Relaxed surfaces of Y5Si3N9 (Cmce)

Miller indices refer to the conventional cell with roughly a = 10.4 Å, b = 11.0 Å, c = 15.4 Å. A slab's termination, or an adsorbate's site, needn't be the most stable one. Unless it was free, the lattice is the bulk crystal's, which may come from another functional.

A (101) slab (72 N, 24 Si and 40 Y atoms), relaxed in r2SCAN with the first 60 atoms held:
136
Lattice="10.9132 0 0 0 18.4452 0 0 0 24.6861" pbc="T T F"
N 1.458 0.708 10.684
N 9.455 9.93 10.684
N 10.516 5.969 10.883
Y 2.873 6.375 10.864
N 0.397 15.192 10.883
Y 8.04 15.598 10.864
Y 5.566 1.39 11.142
Y 5.347 10.613 11.142
N 8.662 1.54 11.243
N 6.988 3.751 11.162
N 5.059 5.749 11.211
N 2.251 10.762 11.243
N 3.925 12.973 11.162
N 5.854 14.971 11.211
N 7.041 8.418 11.336
N 3.872 17.641 11.336
N 1.531 4.055 11.367
N 3.872 8.484 11.38
N 9.382 13.278 11.367
N 7.041 17.707 11.38
Y 8.33 5.885 11.594
Y 2.583 15.108 11.594
Y 10.869 2.151 11.653
Y 0.044 11.373 11.653
N 3.84 2.545 11.918
N 7.073 11.768 11.918
Y 0 8.046 11.962
Y 0 17.269 11.962
Si 8.047 2.852 12.124
Si 2.866 12.075 12.124
Si 2.59 3.505 12.562
Si 8.323 12.728 12.562
Y 5.457 7.534 12.724
Y 5.457 16.756 12.724
N 9.297 3.812 12.768
N 1.616 13.034 12.768
Y 5.413 4.206 13.033
Y 5.5 13.429 13.033
Y 2.873 0.472 13.092
Y 8.04 9.695 13.092
N 6.988 2.302 13.32
N 1.584 7.096 13.306
N 3.925 11.525 13.32
N 9.329 16.318 13.306
N 3.206 4.818 13.443
N 9.329 7.162 13.35
N 7.707 14.04 13.443
N 1.584 16.384 13.35
N 10.516 0.608 13.475
N 1.531 2.607 13.524
Y 0.11 4.967 13.544
N 0.397 9.831 13.475
N 9.382 11.829 13.524
Y 10.803 14.19 13.544
N 5.059 0.388 13.804
Y 2.583 9.205 13.822
N 5.854 9.611 13.804
Y 8.33 18.427 13.822
N 6.915 5.65 14.002
N 3.999 14.872 14.002
N 9.164 5.046 7.948
N 1.75 14.268 7.948
Y 5.458 1.746 8.002
Y 5.455 10.969 8.002
Si 8.139 6.173 8.507
Si 2.774 15.395 8.507
Y 0.174 6.991 8.804
Y 10.74 16.214 8.804
Y 8.759 3.091 9.038
N 8.688 7.668 9.044
Y 2.154 12.314 9.038
N 2.225 16.891 9.044
N 3.95 0.693 9.123
N 7.091 0.828 9.065
N 1.683 5.38 9.079
N 6.614 5.827 9.11
N 6.963 9.916 9.123
N 3.823 10.051 9.065
N 9.23 14.603 9.079
N 4.299 15.049 9.11
N 4.978 3.41 9.244
N 5.936 12.632 9.244
N 10.743 3.174 9.611
Y 5.642 7.809 9.63
N 0.17 12.396 9.611
Y 5.271 17.032 9.63
Y 2.724 2.772 9.75
Y 8.189 11.994 9.75
N 1.517 8.259 10.03
Si 8.179 9.004 10.031
N 9.396 17.482 10.03
Si 2.734 18.226 10.031
Si 5.831 4.628 10.1
Si 0.516 4.651 10.117
Si 5.083 13.85 10.1
Si 10.397 13.873 10.117
Si 8.145 0.147 10.339
Si 2.768 9.369 10.339
Si 2.689 6.211 14.347
Si 8.224 15.433 14.347
Si 0.374 1.73 14.586
Si 5.972 1.706 14.569
Si 4.941 10.929 14.569
Si 10.539 10.952 14.586
Si 8.19 6.576 14.655
N 3.94 7.321 14.656
Si 2.723 15.799 14.655
N 6.973 16.543 14.656
Y 8.18 3.586 14.936
Y 2.733 12.808 14.936
N 5.286 3.184 15.075
Y 10.727 7.771 15.056
N 5.627 12.406 15.075
Y 0.186 16.994 15.056
N 10.434 2.948 15.442
N 0.479 12.17 15.442
N 1.157 0.531 15.576
N 7.14 0.977 15.607
Y 3.303 3.266 15.648
N 1.634 5.529 15.621
N 9.407 5.664 15.563
N 7.681 7.912 15.642
N 9.756 9.753 15.576
N 3.773 10.2 15.607
Y 7.611 12.489 15.648
N 9.279 14.752 15.621
N 1.506 14.887 15.563
N 3.232 17.134 15.642
Y 5.283 8.589 15.882
Y 5.63 17.811 15.882
Si 2.682 0.185 16.179
Si 8.231 9.407 16.179
N 3.707 1.312 16.738
Y 0.002 4.611 16.684
N 7.206 10.534 16.738
Y 10.912 13.834 16.684

A (101) slab with O added as an adsorbate (72 N, 1 O, 24 Si and 40 Y atoms), relaxed in r2SCAN with the first 92 atoms held:
137
Lattice="10.9132 0 0 0 18.4452 0 0 0 24.6861" pbc="T T F"
N 9.164 5.046 6.698
N 1.75 14.268 6.698
Y 5.458 1.746 6.752
Y 5.455 10.969 6.752
Si 8.139 6.173 7.257
Si 2.774 15.395 7.257
Y 0.174 6.991 7.554
Y 10.74 16.214 7.554
N 7.091 0.828 7.815
Y 8.759 3.091 7.788
N 1.683 5.38 7.829
N 8.688 7.668 7.794
N 3.823 10.051 7.815
Y 2.154 12.314 7.788
N 9.23 14.603 7.829
N 2.225 16.891 7.794
N 3.95 0.693 7.873
N 6.614 5.827 7.86
N 6.963 9.916 7.873
N 4.299 15.049 7.86
N 4.978 3.41 7.994
N 5.936 12.632 7.994
N 10.743 3.174 8.361
Y 5.642 7.809 8.38
N 0.17 12.396 8.361
Y 5.271 17.032 8.38
Y 2.724 2.772 8.5
Y 8.189 11.994 8.5
Si 5.831 4.628 8.85
N 1.517 8.259 8.78
Si 8.179 9.004 8.781
Si 5.083 13.85 8.85
N 9.396 17.482 8.78
Si 2.734 18.226 8.781
Si 0.516 4.651 8.867
Si 10.397 13.873 8.867
Si 8.145 0.147 9.089
Si 2.768 9.369 9.089
N 1.458 0.708 9.434
N 9.455 9.93 9.434
N 10.516 5.969 9.633
Y 2.873 6.375 9.614
N 0.397 15.192 9.633
Y 8.04 15.598 9.614
Y 5.566 1.39 9.892
N 6.988 3.751 9.912
Y 5.347 10.613 9.892
N 3.925 12.973 9.912
N 8.662 1.54 9.993
N 5.059 5.749 9.961
N 2.251 10.762 9.993
N 5.854 14.971 9.961
N 1.531 4.055 10.117
N 7.041 8.418 10.086
N 3.872 8.484 10.13
N 9.382 13.278 10.117
N 3.872 17.641 10.086
N 7.041 17.707 10.13
Y 8.33 5.885 10.344
Y 2.583 15.108 10.344
Y 10.869 2.151 10.403
Y 0.044 11.373 10.403
N 3.84 2.545 10.668
Y 0 8.046 10.712
N 7.073 11.768 10.668
Y 0 17.269 10.712
Si 8.047 2.852 10.874
Si 2.866 12.075 10.874
Si 2.59 3.505 11.312
Si 8.323 12.728 11.312
N 9.297 3.812 11.518
Y 5.457 7.534 11.474
N 1.616 13.034 11.518
Y 5.457 16.756 11.474
Y 2.873 0.472 11.842
Y 5.413 4.206 11.783
Y 8.04 9.695 11.842
Y 5.5 13.429 11.783
N 6.988 2.302 12.07
N 1.584 7.096 12.056
N 9.329 7.162 12.1
N 3.925 11.525 12.07
N 9.329 16.318 12.056
N 1.584 16.384 12.1
N 10.516 0.608 12.225
N 3.206 4.818 12.193
N 0.397 9.831 12.225
N 7.707 14.04 12.193
N 1.531 2.607 12.274
Y 0.11 4.967 12.294
N 9.382 11.829 12.274
Y 10.803 14.19 12.294
Y 2.791 9.223 12.277
N 3.902 14.912 12.346
Y 8.137 18.396 12.319
N 6.967 5.798 12.432
N 5.078 0.393 12.584
N 5.823 9.624 12.564
Si 2.685 6.21 13.103
Si 8.227 15.455 13.103
Si 0.498 1.7 13.301
Si 5.951 1.692 13.287
Si 8.204 6.542 13.343
Si 4.993 10.972 13.308
Si 2.737 15.733 13.274
N 3.936 7.382 13.377
Si 10.541 10.94 13.356
N 6.969 16.59 13.381
Y 8.398 3.381 13.703
Y 10.876 7.8 13.749
Y 2.579 12.731 13.664
N 5.677 12.43 13.838
N 5.123 3.032 13.9
Y 0.236 17.176 13.871
N 1.701 0.668 14.008
N 1.57 14.729 14.147
N 10.588 2.871 14.294
N 9.302 5.513 14.266
N 1.484 5.745 14.345
N 9.75 9.717 14.308
N 0.409 12.157 14.272
N 3.407 16.929 14.261
N 7.115 1.088 14.413
N 7.659 7.843 14.383
N 3.861 10.266 14.418
Y 7.743 12.49 14.364
N 9.243 14.699 14.366
Y 5.377 8.583 14.646
Y 5.454 17.798 14.729
Y 3.21 2.423 14.755
Si 8.238 9.342 14.896
Si 2.522 18.078 15.22
Y 10.906 4.679 15.441
N 7.158 10.466 15.371
Y 0.06 13.99 15.445
N 3.726 0.66 15.847
O 1.196 17.323 15.84

A (101) slab with O added as an adsorbate (72 N, 1 O, 24 Si and 40 Y atoms), relaxed in r2SCAN with the first 92 atoms held:
137
Lattice="10.9132 0 0 0 18.4452 0 0 0 24.6861" pbc="T T F"
N 9.164 5.046 6.698
N 1.75 14.268 6.698
Y 5.458 1.746 6.752
Y 5.455 10.969 6.752
Si 8.139 6.173 7.257
Si 2.774 15.395 7.257
Y 0.174 6.991 7.554
Y 10.74 16.214 7.554
N 7.091 0.828 7.815
Y 8.759 3.091 7.788
N 1.683 5.38 7.829
N 8.688 7.668 7.794
N 3.823 10.051 7.815
Y 2.154 12.314 7.788
N 9.23 14.603 7.829
N 2.225 16.891 7.794
N 3.95 0.693 7.873
N 6.614 5.827 7.86
N 6.963 9.916 7.873
N 4.299 15.049 7.86
N 4.978 3.41 7.994
N 5.936 12.632 7.994
N 10.743 3.174 8.361
Y 5.642 7.809 8.38
N 0.17 12.396 8.361
Y 5.271 17.032 8.38
Y 2.724 2.772 8.5
Y 8.189 11.994 8.5
Si 5.831 4.628 8.85
N 1.517 8.259 8.78
Si 8.179 9.004 8.781
Si 5.083 13.85 8.85
N 9.396 17.482 8.78
Si 2.734 18.226 8.781
Si 0.516 4.651 8.867
Si 10.397 13.873 8.867
Si 8.145 0.147 9.089
Si 2.768 9.369 9.089
N 1.458 0.708 9.434
N 9.455 9.93 9.434
N 10.516 5.969 9.633
Y 2.873 6.375 9.614
N 0.397 15.192 9.633
Y 8.04 15.598 9.614
Y 5.566 1.39 9.892
N 6.988 3.751 9.912
Y 5.347 10.613 9.892
N 3.925 12.973 9.912
N 8.662 1.54 9.993
N 5.059 5.749 9.961
N 2.251 10.762 9.993
N 5.854 14.971 9.961
N 1.531 4.055 10.117
N 7.041 8.418 10.086
N 3.872 8.484 10.13
N 9.382 13.278 10.117
N 3.872 17.641 10.086
N 7.041 17.707 10.13
Y 8.33 5.885 10.344
Y 2.583 15.108 10.344
Y 10.869 2.151 10.403
Y 0.044 11.373 10.403
N 3.84 2.545 10.668
Y 0 8.046 10.712
N 7.073 11.768 10.668
Y 0 17.269 10.712
Si 8.047 2.852 10.874
Si 2.866 12.075 10.874
Si 2.59 3.505 11.312
Si 8.323 12.728 11.312
N 9.297 3.812 11.518
Y 5.457 7.534 11.474
N 1.616 13.034 11.518
Y 5.457 16.756 11.474
Y 2.873 0.472 11.842
Y 5.413 4.206 11.783
Y 8.04 9.695 11.842
Y 5.5 13.429 11.783
N 6.988 2.302 12.07
N 1.584 7.096 12.056
N 9.329 7.162 12.1
N 3.925 11.525 12.07
N 9.329 16.318 12.056
N 1.584 16.384 12.1
N 10.516 0.608 12.225
N 3.206 4.818 12.193
N 0.397 9.831 12.225
N 7.707 14.04 12.193
N 1.531 2.607 12.274
Y 0.11 4.967 12.294
N 9.382 11.829 12.274
Y 10.803 14.19 12.294
Y 8.123 0.036 12.359
Y 2.802 9.279 12.36
N 3.879 14.948 12.446
N 7.021 5.748 12.458
N 5.032 0.45 12.622
N 5.86 9.662 12.584
Si 2.751 6.261 13.011
Si 8.21 15.45 13.083
Si 0.409 1.726 13.326
N 4.004 7.349 13.322
Si 10.53 10.949 13.333
Si 2.701 15.781 13.346
N 6.932 16.55 13.336
Si 5.997 1.744 13.364
Si 8.213 6.578 13.352
Si 4.951 10.98 13.351
Y 8.241 3.557 13.679
Y 2.651 12.757 13.679
Y 0.113 17.077 13.74
Y 10.797 7.845 13.769
N 5.607 12.472 13.847
N 5.379 3.24 13.892
N 1.319 0.546 14.242
N 10.485 2.937 14.214
N 0.441 12.168 14.216
N 7.195 0.972 14.323
N 9.369 5.62 14.281
N 1.579 5.77 14.316
N 9.713 9.757 14.304
N 3.759 10.227 14.335
N 1.522 14.838 14.273
N 7.642 7.881 14.361
Y 7.614 12.482 14.383
N 9.252 14.771 14.375
N 3.306 17.022 14.385
Y 3.388 3.055 14.52
Y 5.284 8.625 14.645
Y 5.664 17.832 14.675
Si 2.776 0.065 14.933
Si 8.196 9.374 14.901
O 2.189 4.835 15.364
N 7.145 10.496 15.434
Y 10.904 13.873 15.429
Y 0.005 4.604 15.459
N 3.861 1.099 15.571

A (101) slab with O added as an adsorbate (72 N, 1 O, 24 Si and 40 Y atoms, net moment 2 μB), relaxed in r2SCAN with the first 92 atoms held:
137
Lattice="10.9132 0 0 0 18.4452 0 0 0 24.6861" pbc="T T F"
N 9.164 5.046 6.698
N 1.75 14.268 6.698
Y 5.458 1.746 6.752
Y 5.455 10.969 6.752
Si 8.139 6.173 7.257
Si 2.774 15.395 7.257
Y 0.174 6.991 7.554
Y 10.74 16.214 7.554
N 7.091 0.828 7.815
Y 8.759 3.091 7.788
N 1.683 5.38 7.829
N 8.688 7.668 7.794
N 3.823 10.051 7.815
Y 2.154 12.314 7.788
N 9.23 14.603 7.829
N 2.225 16.891 7.794
N 3.95 0.693 7.873
N 6.614 5.827 7.86
N 6.963 9.916 7.873
N 4.299 15.049 7.86
N 4.978 3.41 7.994
N 5.936 12.632 7.994
N 10.743 3.174 8.361
Y 5.642 7.809 8.38
N 0.17 12.396 8.361
Y 5.271 17.032 8.38
Y 2.724 2.772 8.5
Y 8.189 11.994 8.5
Si 5.831 4.628 8.85
N 1.517 8.259 8.78
Si 8.179 9.004 8.781
Si 5.083 13.85 8.85
N 9.396 17.482 8.78
Si 2.734 18.226 8.781
Si 0.516 4.651 8.867
Si 10.397 13.873 8.867
Si 8.145 0.147 9.089
Si 2.768 9.369 9.089
N 1.458 0.708 9.434
N 9.455 9.93 9.434
N 10.516 5.969 9.633
Y 2.873 6.375 9.614
N 0.397 15.192 9.633
Y 8.04 15.598 9.614
Y 5.566 1.39 9.892
N 6.988 3.751 9.912
Y 5.347 10.613 9.892
N 3.925 12.973 9.912
N 8.662 1.54 9.993
N 5.059 5.749 9.961
N 2.251 10.762 9.993
N 5.854 14.971 9.961
N 1.531 4.055 10.117
N 7.041 8.418 10.086
N 3.872 8.484 10.13
N 9.382 13.278 10.117
N 3.872 17.641 10.086
N 7.041 17.707 10.13
Y 8.33 5.885 10.344
Y 2.583 15.108 10.344
Y 10.869 2.151 10.403
Y 0.044 11.373 10.403
N 3.84 2.545 10.668
Y 0 8.046 10.712
N 7.073 11.768 10.668
Y 0 17.269 10.712
Si 8.047 2.852 10.874
Si 2.866 12.075 10.874
Si 2.59 3.505 11.312
Si 8.323 12.728 11.312
N 9.297 3.812 11.518
Y 5.457 7.534 11.474
N 1.616 13.034 11.518
Y 5.457 16.756 11.474
Y 2.873 0.472 11.842
Y 5.413 4.206 11.783
Y 8.04 9.695 11.842
Y 5.5 13.429 11.783
N 6.988 2.302 12.07
N 1.584 7.096 12.056
N 9.329 7.162 12.1
N 3.925 11.525 12.07
N 9.329 16.318 12.056
N 1.584 16.384 12.1
N 10.516 0.608 12.225
N 3.206 4.818 12.193
N 0.397 9.831 12.225
N 7.707 14.04 12.193
N 1.531 2.607 12.274
Y 0.11 4.967 12.294
N 9.382 11.829 12.274
Y 10.803 14.19 12.294
Y 8.135 0.024 12.317
N 7 5.764 12.428
Y 2.794 9.268 12.372
N 3.894 14.957 12.401
N 5.04 0.412 12.621
N 5.858 9.662 12.585
Si 2.742 6.255 13.043
Si 8.219 15.445 13.09
Si 0.432 1.735 13.322
Si 5.964 1.717 13.319
N 3.999 7.358 13.318
Si 10.516 10.934 13.332
Si 4.954 10.976 13.347
Si 2.699 15.73 13.321
Si 8.205 6.554 13.351
N 6.965 16.584 13.354
Y 8.355 3.558 13.704
Y 2.619 12.687 13.693
Y 0.13 17.087 13.73
Y 10.757 7.805 13.802
N 5.622 12.463 13.842
N 5.311 3.158 13.948
N 1.43 0.565 14.206
N 10.493 2.916 14.2
N 1.448 5.944 14.203
N 0.424 12.144 14.233
N 1.522 14.793 14.244
N 9.366 5.596 14.254
N 9.66 9.77 14.289
N 3.746 10.242 14.331
N 7.131 1.002 14.376
N 7.624 7.861 14.356
Y 7.617 12.43 14.397
N 9.269 14.779 14.37
N 3.322 16.92 14.387
Y 5.271 8.622 14.659
Y 5.608 17.794 14.723
Y 3.274 2.839 14.872
Si 8.162 9.353 14.901
Si 2.795 18.382 14.972
N 7.095 10.458 15.446
Y 10.906 13.865 15.432
Y 0.223 4.556 15.528
N 3.928 0.848 15.706
O 2.078 3.91 16.163

A (101) slab with O added as an adsorbate (72 N, 1 O, 24 Si and 40 Y atoms), relaxed in r2SCAN with the first 92 atoms held:
137
Lattice="10.9132 0 0 0 18.4452 0 0 0 24.6861" pbc="T T F"
N 9.164 5.046 6.698
N 1.75 14.268 6.698
Y 5.458 1.746 6.752
Y 5.455 10.969 6.752
Si 8.139 6.173 7.257
Si 2.774 15.395 7.257
Y 0.174 6.991 7.554
Y 10.74 16.214 7.554
N 7.091 0.828 7.815
Y 8.759 3.091 7.788
N 1.683 5.38 7.829
N 8.688 7.668 7.794
N 3.823 10.051 7.815
Y 2.154 12.314 7.788
N 9.23 14.603 7.829
N 2.225 16.891 7.794
N 3.95 0.693 7.873
N 6.614 5.827 7.86
N 6.963 9.916 7.873
N 4.299 15.049 7.86
N 4.978 3.41 7.994
N 5.936 12.632 7.994
N 10.743 3.174 8.361
Y 5.642 7.809 8.38
N 0.17 12.396 8.361
Y 5.271 17.032 8.38
Y 2.724 2.772 8.5
Y 8.189 11.994 8.5
Si 5.831 4.628 8.85
N 1.517 8.259 8.78
Si 8.179 9.004 8.781
Si 5.083 13.85 8.85
N 9.396 17.482 8.78
Si 2.734 18.226 8.781
Si 0.516 4.651 8.867
Si 10.397 13.873 8.867
Si 8.145 0.147 9.089
Si 2.768 9.369 9.089
N 1.458 0.708 9.434
N 9.455 9.93 9.434
N 10.516 5.969 9.633
Y 2.873 6.375 9.614
N 0.397 15.192 9.633
Y 8.04 15.598 9.614
Y 5.566 1.39 9.892
N 6.988 3.751 9.912
Y 5.347 10.613 9.892
N 3.925 12.973 9.912
N 8.662 1.54 9.993
N 5.059 5.749 9.961
N 2.251 10.762 9.993
N 5.854 14.971 9.961
N 1.531 4.055 10.117
N 7.041 8.418 10.086
N 3.872 8.484 10.13
N 9.382 13.278 10.117
N 3.872 17.641 10.086
N 7.041 17.707 10.13
Y 8.33 5.885 10.344
Y 2.583 15.108 10.344
Y 10.869 2.151 10.403
Y 0.044 11.373 10.403
N 3.84 2.545 10.668
Y 0 8.046 10.712
N 7.073 11.768 10.668
Y 0 17.269 10.712
Si 8.047 2.852 10.874
Si 2.866 12.075 10.874
Si 2.59 3.505 11.312
Si 8.323 12.728 11.312
N 9.297 3.812 11.518
Y 5.457 7.534 11.474
N 1.616 13.034 11.518
Y 5.457 16.756 11.474
Y 2.873 0.472 11.842
Y 5.413 4.206 11.783
Y 8.04 9.695 11.842
Y 5.5 13.429 11.783
N 6.988 2.302 12.07
N 1.584 7.096 12.056
N 9.329 7.162 12.1
N 3.925 11.525 12.07
N 9.329 16.318 12.056
N 1.584 16.384 12.1
N 10.516 0.608 12.225
N 3.206 4.818 12.193
N 0.397 9.831 12.225
N 7.707 14.04 12.193
N 1.531 2.607 12.274
Y 0.11 4.967 12.294
N 9.382 11.829 12.274
Y 10.803 14.19 12.294
Y 8.134 0.064 12.44
Y 2.806 9.264 12.351
N 7.024 5.754 12.466
N 3.904 15 12.479
N 5.02 0.408 12.588
N 5.852 9.661 12.584
Si 2.709 6.239 13.08
Si 8.211 15.448 13.086
Si 0.374 1.735 13.334
Si 5.872 1.764 13.284
N 3.981 7.346 13.335
Si 10.525 10.939 13.334
Si 8.209 6.599 13.355
Si 4.949 10.981 13.352
Si 2.678 15.798 13.354
N 6.93 16.539 13.377
Y 8.339 3.562 13.67
Y 10.837 7.833 13.749
Y 2.64 12.736 13.688
N 5.23 3.227 13.817
N 5.612 12.472 13.844
Y 0.066 17.068 13.755
N 10.579 3.053 14.181
N 0.433 12.157 14.223
N 1.125 0.532 14.343
N 9.398 5.673 14.296
N 9.711 9.734 14.29
N 3.753 10.239 14.338
N 1.531 14.825 14.282
N 6.964 0.904 14.373
O 8.335 1.377 14.355
Y 3.215 3.281 14.363
N 1.683 5.594 14.391
N 7.613 7.886 14.365
Y 7.618 12.483 14.385
N 9.261 14.775 14.374
N 3.2 17.101 14.396
Y 5.268 8.622 14.639
Y 5.499 17.734 14.609
Si 2.647 0.164 14.92
Si 8.195 9.372 14.902
N 3.712 1.287 15.418
Y 0.029 4.708 15.447
N 7.165 10.509 15.446
Y 10.904 13.867 15.433

A (101) slab with O added as an adsorbate (72 N, 1 O, 24 Si and 40 Y atoms), relaxed in r2SCAN with the first 92 atoms held:
137
Lattice="10.9132 0 0 0 18.4452 0 0 0 24.6861" pbc="T T F"
N 9.164 5.046 6.698
N 1.75 14.268 6.698
Y 5.458 1.746 6.752
Y 5.455 10.969 6.752
Si 8.139 6.173 7.257
Si 2.774 15.395 7.257
Y 0.174 6.991 7.554
Y 10.74 16.214 7.554
N 7.091 0.828 7.815
Y 8.759 3.091 7.788
N 1.683 5.38 7.829
N 8.688 7.668 7.794
N 3.823 10.051 7.815
Y 2.154 12.314 7.788
N 9.23 14.603 7.829
N 2.225 16.891 7.794
N 3.95 0.693 7.873
N 6.614 5.827 7.86
N 6.963 9.916 7.873
N 4.299 15.049 7.86
N 4.978 3.41 7.994
N 5.936 12.632 7.994
N 10.743 3.174 8.361
Y 5.642 7.809 8.38
N 0.17 12.396 8.361
Y 5.271 17.032 8.38
Y 2.724 2.772 8.5
Y 8.189 11.994 8.5
Si 5.831 4.628 8.85
N 1.517 8.259 8.78
Si 8.179 9.004 8.781
Si 5.083 13.85 8.85
N 9.396 17.482 8.78
Si 2.734 18.226 8.781
Si 0.516 4.651 8.867
Si 10.397 13.873 8.867
Si 8.145 0.147 9.089
Si 2.768 9.369 9.089
N 1.458 0.708 9.434
N 9.455 9.93 9.434
N 10.516 5.969 9.633
Y 2.873 6.375 9.614
N 0.397 15.192 9.633
Y 8.04 15.598 9.614
Y 5.566 1.39 9.892
N 6.988 3.751 9.912
Y 5.347 10.613 9.892
N 3.925 12.973 9.912
N 8.662 1.54 9.993
N 5.059 5.749 9.961
N 2.251 10.762 9.993
N 5.854 14.971 9.961
N 1.531 4.055 10.117
N 7.041 8.418 10.086
N 3.872 8.484 10.13
N 9.382 13.278 10.117
N 3.872 17.641 10.086
N 7.041 17.707 10.13
Y 8.33 5.885 10.344
Y 2.583 15.108 10.344
Y 10.869 2.151 10.403
Y 0.044 11.373 10.403
N 3.84 2.545 10.668
Y 0 8.046 10.712
N 7.073 11.768 10.668
Y 0 17.269 10.712
Si 8.047 2.852 10.874
Si 2.866 12.075 10.874
Si 2.59 3.505 11.312
Si 8.323 12.728 11.312
N 9.297 3.812 11.518
Y 5.457 7.534 11.474
N 1.616 13.034 11.518
Y 5.457 16.756 11.474
Y 2.873 0.472 11.842
Y 5.413 4.206 11.783
Y 8.04 9.695 11.842
Y 5.5 13.429 11.783
N 6.988 2.302 12.07
N 1.584 7.096 12.056
N 9.329 7.162 12.1
N 3.925 11.525 12.07
N 9.329 16.318 12.056
N 1.584 16.384 12.1
N 10.516 0.608 12.225
N 3.206 4.818 12.193
N 0.397 9.831 12.225
N 7.707 14.04 12.193
N 1.531 2.607 12.274
Y 0.11 4.967 12.294
N 9.382 11.829 12.274
Y 10.803 14.19 12.294
Y 8.111 0.052 12.349
Y 2.803 9.261 12.358
N 7.031 5.732 12.48
N 3.891 14.969 12.465
N 5.054 0.416 12.604
N 5.852 9.657 12.58
Si 2.7 6.231 13.076
Si 8.217 15.448 13.082
Si 0.372 1.731 13.331
Si 5.957 1.749 13.348
N 3.974 7.337 13.344
Si 10.533 10.945 13.336
Si 2.707 15.815 13.349
Si 8.218 6.584 13.36
Si 4.947 10.975 13.351
N 6.946 16.55 13.35
Y 8.252 3.557 13.679
Y 2.66 12.766 13.679
Y 0.053 17.051 13.745
N 5.25 3.201 13.837
Y 10.832 7.824 13.754
N 5.606 12.469 13.844
N 10.46 2.96 14.191
N 0.44 12.184 14.207
N 1.17 0.544 14.332
N 7.167 0.995 14.322
N 9.39 5.637 14.297
N 9.733 9.743 14.31
N 3.758 10.227 14.339
N 1.548 14.873 14.302
N 3.312 17.116 14.346
Y 3.211 3.329 14.366
N 1.646 5.555 14.356
N 7.635 7.886 14.358
Y 7.61 12.476 14.389
N 9.281 14.8 14.369
Y 5.274 8.615 14.641
Y 5.694 17.821 14.648
Si 2.645 0.08 14.93
Si 8.209 9.372 14.9
Y 0.024 4.632 15.439
N 7.164 10.502 15.429
Y 0.008 13.885 15.433
N 3.732 1.099 15.675
O 3.249 2.319 16.256

A (101) slab with S added as an adsorbate (72 N, 1 S, 24 Si and 40 Y atoms), relaxed in r2SCAN with the first 92 atoms held:
137
Lattice="10.9132 0 0 0 18.4452 0 0 0 24.6861" pbc="T T F"
N 9.164 5.046 6.698
N 1.75 14.268 6.698
Y 5.458 1.746 6.752
Y 5.455 10.969 6.752
Si 8.139 6.173 7.257
Si 2.774 15.395 7.257
Y 0.174 6.991 7.554
Y 10.74 16.214 7.554
N 7.091 0.828 7.815
Y 8.759 3.091 7.788
N 1.683 5.38 7.829
N 8.688 7.668 7.794
N 3.823 10.051 7.815
Y 2.154 12.314 7.788
N 9.23 14.603 7.829
N 2.225 16.891 7.794
N 3.95 0.693 7.873
N 6.614 5.827 7.86
N 6.963 9.916 7.873
N 4.299 15.049 7.86
N 4.978 3.41 7.994
N 5.936 12.632 7.994
N 10.743 3.174 8.361
Y 5.642 7.809 8.38
N 0.17 12.396 8.361
Y 5.271 17.032 8.38
Y 2.724 2.772 8.5
Y 8.189 11.994 8.5
Si 5.831 4.628 8.85
N 1.517 8.259 8.78
Si 8.179 9.004 8.781
Si 5.083 13.85 8.85
N 9.396 17.482 8.78
Si 2.734 18.226 8.781
Si 0.516 4.651 8.867
Si 10.397 13.873 8.867
Si 8.145 0.147 9.089
Si 2.768 9.369 9.089
N 1.458 0.708 9.434
N 9.455 9.93 9.434
N 10.516 5.969 9.633
Y 2.873 6.375 9.614
N 0.397 15.192 9.633
Y 8.04 15.598 9.614
Y 5.566 1.39 9.892
N 6.988 3.751 9.912
Y 5.347 10.613 9.892
N 3.925 12.973 9.912
N 8.662 1.54 9.993
N 5.059 5.749 9.961
N 2.251 10.762 9.993
N 5.854 14.971 9.961
N 1.531 4.055 10.117
N 7.041 8.418 10.086
N 3.872 8.484 10.13
N 9.382 13.278 10.117
N 3.872 17.641 10.086
N 7.041 17.707 10.13
Y 8.33 5.885 10.344
Y 2.583 15.108 10.344
Y 10.869 2.151 10.403
Y 0.044 11.373 10.403
N 3.84 2.545 10.668
Y 0 8.046 10.712
N 7.073 11.768 10.668
Y 0 17.269 10.712
Si 8.047 2.852 10.874
Si 2.866 12.075 10.874
Si 2.59 3.505 11.312
Si 8.323 12.728 11.312
N 9.297 3.812 11.518
Y 5.457 7.534 11.474
N 1.616 13.034 11.518
Y 5.457 16.756 11.474
Y 2.873 0.472 11.842
Y 5.413 4.206 11.783
Y 8.04 9.695 11.842
Y 5.5 13.429 11.783
N 6.988 2.302 12.07
N 1.584 7.096 12.056
N 9.329 7.162 12.1
N 3.925 11.525 12.07
N 9.329 16.318 12.056
N 1.584 16.384 12.1
N 10.516 0.608 12.225
N 3.206 4.818 12.193
N 0.397 9.831 12.225
N 7.707 14.04 12.193
N 1.531 2.607 12.274
Y 0.11 4.967 12.294
N 9.382 11.829 12.274
Y 10.803 14.19 12.294
Y 8.126 0.027 12.355
Y 2.808 9.282 12.35
N 3.88 14.947 12.441
N 7.028 5.733 12.466
N 5.04 0.443 12.615
N 5.859 9.66 12.582
Si 2.75 6.269 13.017
Si 8.212 15.447 13.084
Si 0.416 1.726 13.327
N 4.003 7.36 13.305
Si 10.525 10.946 13.334
Si 4.954 10.974 13.35
Si 2.702 15.775 13.343
N 6.933 16.544 13.334
Si 6.004 1.729 13.36
Si 8.213 6.585 13.35
Y 8.231 3.556 13.674
Y 2.649 12.748 13.681
Y 0.114 17.075 13.741
Y 10.825 7.851 13.763
N 5.607 12.468 13.847
N 5.393 3.224 13.896
N 1.329 0.545 14.244
N 10.507 2.949 14.219
N 0.438 12.163 14.218
N 7.205 0.962 14.319
N 9.374 5.626 14.279
N 9.704 9.751 14.297
N 3.757 10.225 14.332
N 1.524 14.835 14.271
N 1.612 5.851 14.393
N 7.628 7.875 14.36
Y 7.612 12.474 14.387
N 9.257 14.773 14.374
N 3.313 17.013 14.381
Y 3.435 3.036 14.569
Y 5.266 8.614 14.66
Y 5.671 17.82 14.68
Si 2.787 0.055 14.926
Si 8.189 9.367 14.898
N 7.137 10.488 15.432
Y 10.906 13.87 15.43
Y 10.868 4.62 15.479
N 3.892 1.075 15.557
S 2.496 5.32 15.887
